Relaxed crystal structures

Mg7Ta6O15 (Pm-3n), relaxed in r2SCAN:
{"group": "Pm-3n", "cell": {"a": 8.505}, "sites": [["Mg", "8e", 0.25, 0.25, 0.25], ["Mg", "6c", 0.25, 0, 0.5], ["Ta", "12f", 0.2337, 0, 0], ["O", "24k", 0, 0.2529, 0.242], ["O", "6b", 0, 0.5, 0.5]]}

Sn2Ta2O7 (P41212), relaxed in r2SCAN:
{"group": "P4_12_12", "cell": {"a": 7.588, "c": 10.61}, "sites": [["Sn", "8b", 0.2174, 0.0211, 0.1359], ["Ta", "8b", 0.2578, -0.0058, 0.6199], ["O", "4a", 0.3128, 0.3128, 0], ["O", "4a", 0.5715, 0.5715, 0], ["O", "4a", 0.935, 0.935, 0], ["O", "8b", 0.2447, 0.2455, 0.6881], ["O", "8b", 0.4335, 0.0597, 0.4959]]}

SnTa4O11 (P2/c), relaxed in r2SCAN:
{"group": "P2/c", "cell": {"a": 14.911, "b": 4.871, "c": 5.544, "beta": 95.16}, "sites": [["Sn", "2e", 0, 0.2286, 0.25], ["Ta", "4g", 0.1974, 0.2437, 0.8947], ["Ta", "4g", 0.3825, 0.2541, 0.2829], ["O", "4g", 0.0846, 0.0815, 0.9307], ["O", "4g", 0.1679, 0.4552, 0.6176], ["O", "4g", 0.2532, 0.0672, 0.2279], ["O", "4g", 0.3274, 0.4333, 0.9464], ["O", "4g", 0.4078, 0.0516, 0.56], ["O", "2f", 0.5, 0.398, 0.25]]}

La2IrTa3O12 (P21), relaxed in r2SCANh:
{"group": "P2_1", "cell": {"a": 5.465, "b": 11.128, "c": 7.649, "beta": 89.77}, "sites": [["La", "2a", 0.7907, 0.457, 0.0069], ["La", "2a", 0.702, 0.5517, 0.5061], ["Ir", "2a", 0.3024, 0.3768, 0.249], ["Ta", "2a", 0.2936, 0.368, 0.7435], ["Ta", "2a", 0.2019, 0.6453, 0.2483], ["Ta", "2a", 0.1904, 0.6548, 0.7557], ["O", "2a", 0.6181, 0.2878, 0.1998], ["O", "2a", 0.6235, 0.2932, 0.8009], ["O", "2a", 0.883, 0.7216, 0.3087], ["O", "2a", 0.879, 0.7189, 0.7026], ["O", "2a", 0.487, 0.5397, 0.2125], ["O", "2a", 0.4735, 0.5298, 0.7873], ["O", "2a", 0.0063, 0.4895, 0.2886], ["O", "2a", 0.0166, 0.4834, 0.7158], ["O", "2a", 0.0976, 0.6289, 0.004], ["O", "2a", 0.401, 0.3873, 0.5049], ["O", "2a", 0.2087, 0.3657, 0.9901], ["O", "2a", 0.2854, 0.6474, 0.5005]]}

La2IrTa3O12 (P-31m), relaxed in r2SCANh:
{"group": "P-31m", "cell": {"a": 10.461, "c": 5.289}, "sites": [["La", "1a", 0, 0, 0], ["La", "3f", 0.5, 0, 0], ["Ir", "2d", "1/3", "2/3", 0.5], ["Ta", "6j", 0.1715, 0.8285, 0.5], ["O", "6k", 0.1854, 0, 0.2965], ["O", "6k", 0.6876, 0, 0.2889], ["O", "12l", 0.1757, 0.4955, 0.2858]]}

La2IrTa3O12 (P-1), relaxed in r2SCANh:
{"group": "P-1", "cell": {"a": 10.652, "b": 10.211, "c": 7.203, "alpha": 46.26, "beta": 109.98, "gamma": 121.06}, "sites": [["La", "2i", 0.0243, 0.8112, 0.4708], ["La", "2i", 0.5284, 0.8119, 0.4845], ["Ir", "2i", 0.6522, 0.3371, 1.0002], ["Ta", "2i", 0.1622, 0.3635, 0.9963], ["Ta", "2i", 0.3254, 0.2002, 0.9555], ["Ta", "2i", 0.8198, 0.1946, 0.9648], ["O", "2i", 0.1844, 0.893, 0.2039], ["O", "2i", 0.6883, 0.8882, 0.2166], ["O", "2i", 0.6788, 0.3935, 0.2373], ["O", "2i", 0.171, 0.4024, 0.2272], ["O", "2i", 0.9804, 0.1052, 0.2095], ["O", "2i", 0.4696, 0.0955, 0.2238], ["O", "2i", 0.2721, 0.1942, 0.2157], ["O", "2i", 0.7831, 0.1874, 0.2278], ["O", "2i", 0.1607, 0.2745, 0.799], ["O", "2i", 0.6504, 0.2573, 0.8007], ["O", "2i", 0.4914, 0.449, 0.7855], ["O", "2i", 0.9954, 0.4412, 0.7807]]}

SnTaO4 (C2/c), relaxed in r2SCAN:
{"group": "C2/c", "cell": {"a": 22.827, "b": 4.871, "c": 5.611, "beta": 100.17}, "sites": [["Sn", "4e", 0, 0.2262, 0.25], ["Sn", "4d", 0.25, 0.25, 0.5], ["Ta", "8f", 0.1302, 0.2475, 0.7474], ["O", "8f", 0.0564, 0.0777, 0.6269], ["O", "8f", 0.11, 0.4632, 0.9935], ["O", "8f", 0.1678, 0.0538, 0.4601], ["O", "8f", 0.2154, 0.4235, 0.7784]]}
